Relaxed crystal structures

Ag2ReI2Cl4 (P21/c), relaxed in r2SCAN+rVV10:
{"group": "P2_1/c", "cell": {"a": 13.804, "b": 5.955, "c": 6.316, "beta": 104.82}, "sites": [["Re", "2a", 0, 0, 0], ["Cl", "4e", 0.0628, 0.325, 0.2206], ["Cl", "4e", 0.1573, -0.1482, 0.1224], ["I", "4e", 0.3582, 0.0267, 0.6704], ["Ag", "4e", 0.5127, 0.2496, 0.0068]]}

Au2ReBr6 (I4/m), relaxed in r2SCAN+rVV10:
{"group": "I4/m", "cell": {"a": 8.124, "c": 8.23}, "sites": [["Re", "2a", 0, 0, 0], ["Au", "4c", 0, 0.5, 0], ["Br", "8h", 0.2602, 0.1766, 0], ["Br", "4e", 0, 0, 0.2982]]}

Ag2ReI6 (P-62m), relaxed in r2SCAN+rVV10:
{"group": "P-62m", "cell": {"a": 7.213, "c": 12.864}, "sites": [["Ag", "4h", "1/3", "2/3", 0.1257], ["Re", "2e", 0, 0, 0.3914], ["I", "3f", 0.3209, 0, 0], ["I", "3g", 0.3251, 0, 0.5], ["I", "6i", 0.6895, 0, 0.2684]]}

Li2ReCl6 (C2/m), relaxed in r2SCAN+rVV10:
{"group": "C2/m", "cell": {"a": 11.626, "b": 4.774, "c": 14.581, "beta": 104.92}, "sites": [["Re", "4i", 0.186, 0, 0.3094], ["Li", "4i", 0.1981, 0, 0.0659], ["Li", "4i", 0.0013, 0.5, 0.1194], ["Cl", "4i", 0.1736, 0.5, 0.2799], ["Cl", "4i", 0.1534, 0.5, 0.0248], ["Cl", "4i", 0.0325, 0, 0.1522], ["Cl", "4i", 0.3326, 0, 0.2185], ["Cl", "4i", 0.0363, 0, 0.3822], ["Cl", "4i", 0.3303, 0, 0.4445]]}

Na2ReCl6 (P-1), relaxed in r2SCAN+rVV10:
{"group": "P-1", "cell": {"a": 5.615, "b": 5.631, "c": 13.251, "alpha": 89.55, "beta": 87.49, "gamma": 89.31}, "sites": [["Na", "2i", 0.0059, 0.2545, 0.4042], ["Na", "2i", 0.4854, 0.2513, 0.5997], ["Re", "2i", 0.2084, 0.4967, 0.9396], ["Cl", "2i", 0.0174, 0.7545, 0.3884], ["Cl", "2i", 0.0739, 0.7391, 0.8169], ["Cl", "2i", 0.0982, 0.7718, 0.0685], ["Cl", "2i", 0.4017, 0.2608, 0.8197], ["Cl", "2i", 0.4233, 0.2744, 0.0667], ["Cl", "2i", 0.4955, 0.7508, 0.6074]]}
